Relaxed surfaces of LaZr4N5 (I4/m)

Miller indices refer to the conventional cell with roughly a = 7.5 Å, c = 4.8 Å. A slab's termination, or an adsorbate's site, needn't be the most stable one. Unless it was free, the lattice is the bulk crystal's, which may come from another functional.

A (310) slab (5 La, 25 N and 20 Zr atoms), relaxed in r2SCAN:
50
Lattice="4.7522 0 0 2.3761 11.7851 0 0 0 25.3576" pbc="T T F"
La 2.377 4.715 7.545
N 2.376 11.759 7.877
N 2.377 2.17 7.976
N 4.752 4.876 8.031
N 2.376 7.219 8.006
Zr 4.752 2.143 8.111
Zr 4.753 7.205 8.118
N 4.752 9.418 8.074
Zr 4.753 11.719 8.125
Zr 2.376 9.445 8.223
N 2.376 4.709 10.247
Zr 4.753 4.731 10.216
N 4.753 7.099 10.173
N 4.751 11.732 10.217
Zr 2.376 2.486 10.256
N 4.752 2.511 10.272
Zr 2.376 7.018 10.331
La 0 0.001 10.446
N 2.376 9.277 10.372
Zr 4.754 9.413 10.409
N 2.376 2.36 12.446
Zr 4.752 2.407 12.51
N 4.752 4.577 12.592
Zr 2.376 4.711 12.69
N 2.376 7.071 12.679
La 4.752 7.071 12.679
Zr 2.376 9.431 12.668
N 4.753 9.565 12.766
Zr 4.752 11.735 12.847
N 2.376 11.782 12.911
La 2.376 2.356 14.911
Zr 4.751 4.729 14.949
N 2.376 4.865 14.985
Zr 2.376 7.124 15.027
N 4.753 2.41 15.141
N 2.376 9.433 15.111
Zr 4.751 9.411 15.141
N 4.752 11.631 15.085
Zr 2.377 11.656 15.102
N 4.751 7.044 15.185
Zr 2.377 4.697 17.134
Zr 2.376 0.214 17.246
Zr 4.751 2.423 17.233
Zr 4.752 6.937 17.24
N 4.752 4.724 17.284
N 4.752 9.266 17.326
N 4.751 0.187 17.382
N 2.377 6.923 17.352
N 2.376 2.383 17.481
La 2.375 9.427 17.813

A (001) slab (5 La, 25 N and 20 Zr atoms), relaxed in r2SCAN:
50
Lattice="7.4536 0 0 0 7.4536 0 0 0 25.1443" pbc="T T F"
La 0 0 7.526
N 3.727 3.727 7.685
N 5.083 0.757 7.932
N 0.757 2.371 7.932
N 6.697 5.083 7.932
N 2.371 6.697 7.932
Zr 3.053 1.513 8.052
Zr 5.941 3.053 8.052
Zr 1.513 4.4 8.052
Zr 4.4 5.941 8.052
N 0 0 10.014
Zr 5.265 0.725 10.222
N 2.954 1.353 10.217
Zr 0.725 2.188 10.222
N 6.1 2.954 10.217
La 3.727 3.727 10.243
N 1.353 4.5 10.217
Zr 6.728 5.265 10.222
N 4.5 6.1 10.217
Zr 2.188 6.728 10.222
La 0 0 12.572
N 5.061 0.807 12.572
Zr 2.941 1.436 12.572
N 0.807 2.393 12.572
Zr 6.018 2.941 12.572
N 3.727 3.727 12.572
Zr 1.436 4.513 12.572
N 6.647 5.061 12.572
Zr 4.513 6.018 12.572
N 2.393 6.647 12.572
Zr 5.265 0.725 14.923
N 2.954 1.353 14.927
Zr 0.725 2.188 14.923
N 6.1 2.954 14.927
La 3.727 3.727 14.901
N 1.353 4.5 14.927
Zr 6.728 5.265 14.923
N 4.5 6.1 14.927
Zr 2.188 6.728 14.923
N 0 0 15.13
Zr 3.053 1.513 17.093
Zr 5.941 3.053 17.093
Zr 1.513 4.4 17.093
Zr 4.4 5.941 17.093
N 5.083 0.757 17.212
N 0.757 2.371 17.212
N 6.697 5.083 17.212
N 2.371 6.697 17.212
N 3.727 3.727 17.459
La 0 0 17.619

A (110) slab (3 La, 15 N and 12 Zr atoms), relaxed in r2SCAN with the first 13 atoms held:
30
Lattice="4.7522 0 0 2.3761 5.2705 0 0 0 30.3843" pbc="T T F"
La 0 0 12.023
N 2.376 0 12.023
Zr 2.376 2.131 13.09
N 4.752 2.23 13.157
Zr 4.752 4.203 14.154
N 2.376 4.136 14.253
N 2.376 1.134 15.064
Zr 4.752 1.067 15.163
N 4.752 3.04 16.16
Zr 2.376 3.14 16.227
N 0 0 17.294
La 2.376 0 17.294
Zr 4.752 2.131 18.361
N 2.376 2.248 7.955
Zr 4.752 2.287 8.023
N 4.752 4.118 8.93
Zr 2.376 4.068 9.064
N 4.752 1.132 9.727
Zr 2.376 0.945 9.787
N 2.376 2.982 10.901
Zr 4.752 3.152 11.044
N 2.376 2.241 18.438
Zr 2.376 4.275 19.406
N 4.752 4.147 19.502
Zr 2.376 1.131 20.542
N 4.752 1.079 20.497
Zr 4.752 3.222 21.347
N 2.376 3.2 21.396
N 4.752 5.124 22.284
La 2.376 5.163 22.816
